Relaxed structures from a DFT study of one Pt atom on free-standing monolayer 1H-MoS2 with a vacancy of one Mo and all its six S neighbours

They can include metastable forms and reference structures, such as a clean host or a free molecule. Learned potentials proposed many of the starting structures, and made any amorphous part.

A slab (Mo26PtS48), relaxed in r2SCAN+rVV10:
75
Lattice="14.2758 8.2421 0 -14.2758 8.2421 0 0 0 17" pbc="T T F"
S -2.991 1.726 6.945
S 2.989 1.726 6.945
S -0.001 13.033 6.944
S -1.544 4.416 6.969
S 1.542 4.416 6.969
S -4.74 4.544 6.954
S 4.739 4.544 6.953
S -7.967 4.599 6.954
S 7.966 4.6 6.955
S -6.375 7.331 6.955
S -3.163 7.298 6.956
S -0.001 7.285 6.954
S 3.162 7.298 6.956
S 6.374 7.332 6.956
S -9.68 7.37 6.968
S 9.68 7.37 6.969
S -7.971 10.075 6.953
S -4.74 10.097 6.955
S -1.566 10.108 6.953
S 1.565 10.108 6.954
S 4.738 10.097 6.956
S 7.97 10.075 6.954
S -3.055 12.94 6.969
S 3.052 12.941 6.969
Pt 0.001 0.006 8.501
Mo -1.431 2.555 8.5
Mo 1.428 2.553 8.5
Mo -4.689 2.707 8.501
Mo 4.688 2.707 8.5
Mo -3.151 5.435 8.5
Mo -0.001 5.413 8.5
Mo 3.149 5.435 8.5
Mo -9.588 5.535 8.5
Mo -6.353 5.486 8.5
Mo 6.351 5.486 8.5
Mo 9.586 5.535 8.5
Mo -11.348 8.202 8.5
Mo -4.759 8.242 8.5
Mo -1.575 8.24 8.5
Mo 1.574 8.24 8.5
Mo 4.758 8.242 8.501
Mo 11.349 8.202 8.501
Mo -7.994 8.253 8.5
Mo 7.993 8.253 8.501
Mo -6.349 11.001 8.5
Mo -3.132 11.039 8.5
Mo 3.13 11.039 8.501
Mo 6.348 11.001 8.501
Mo -0.001 11.071 8.5
Mo -1.499 13.969 8.5
Mo 1.496 13.97 8.5
S -1.543 4.417 10.032
S 1.542 4.415 10.031
S -4.74 4.544 10.047
S 4.739 4.544 10.047
S -7.967 4.6 10.046
S 7.966 4.6 10.046
S -6.375 7.331 10.045
S -3.162 7.298 10.045
S -0.001 7.285 10.046
S 3.161 7.298 10.045
S 6.374 7.331 10.045
S -9.68 7.37 10.032
S 9.679 7.37 10.032
S -7.972 10.075 10.047
S -4.74 10.097 10.045
S -1.566 10.108 10.047
S 1.564 10.108 10.047
S 4.738 10.097 10.046
S 7.97 10.075 10.047
S -3.054 12.94 10.032
S 3.052 12.942 10.032
S -2.991 1.726 10.056
S 2.989 1.726 10.055
S -0.001 13.033 10.056
